Relaxed point defects in V2O5 (C2/m)

Each is one defect in a periodic cell, named by the atoms that it adds and removes. Nearby atoms may have rearranged, and its site needn't be the most stable one. Unless it was free, the lattice is the bulk crystal's, which may come from another functional.

One interstitial Cu atom (CuO45V18, net moment 1 μB), relaxed in r2SCAN with the lattice free:
64
Lattice="7.7683 5.3446 -0.126 -7.7683 5.3445 0.126 -19.2043 -0.0001 9.6824" pbc="T T T"
O 0.014 3.562 0.002
O -3.114 3.562 0.578
O 1.886 5.342 0.62
O 4.824 5.371 0.561
O -5.882 7.126 0.746
O -2.945 7.098 0.687
O -5.917 3.562 0.767
V 1.451 3.562 0.977
V 1.44 7.119 1.045
V -2.877 1.819 1.141
V -2.878 5.305 1.141
V -6.329 5.35 1.171
V -2.793 8.907 1.156
O -4.414 1.792 2.18
O -4.414 5.332 2.18
O -4.33 8.906 2.202
O -1.751 2.072 2.257
O -9.394 3.562 2.313
O -1.751 5.052 2.257
O -6.947 1.728 2.63
O -6.947 5.396 2.63
O -6.896 8.906 2.621
Cu -8.694 8.906 3.539
V -4.809 5.331 3.974
V -12.439 3.562 4.111
O -5.426 3.562 4.068
V -12.577 7.138 4.1
O -5.284 7.134 4.119
O -13.052 5.335 4.245
O -3.392 5.238 4.617
O -11.16 7.231 4.743
O -11.027 3.562 4.753
O -8.029 7.445 4.863
O -8.168 3.562 4.961
O -15.797 5.024 4.99
O -6.197 5.367 5.43
V -6.74 3.562 5.564
O -13.965 7.101 5.556
V -6.632 7.178 5.6
O -13.723 3.562 5.675
V -14.4 5.291 5.726
O -12.265 8.906 7.032
O -12.286 1.725 7.059
O -12.286 5.399 7.059
O -9.727 3.562 7.424
O -9.73 7.126 7.392
O -14.806 1.802 7.501
O -17.498 5.343 7.518
O -14.806 5.322 7.501
O -14.797 8.906 7.498
V -12.86 5.356 8.538
V -16.34 1.778 8.56
V -20.654 3.562 8.609
V -16.34 5.346 8.56
V -16.33 8.906 8.584
V -20.629 7.113 8.664
O -13.275 3.562 8.942
O -13.291 7.143 8.96
O -16.159 3.562 9.099
O -21.059 5.325 9.086
O -16.138 7.115 9.079
O -23.907 5.353 9.205
O -19.182 0.014 9.671
O -19.182 7.11 9.671
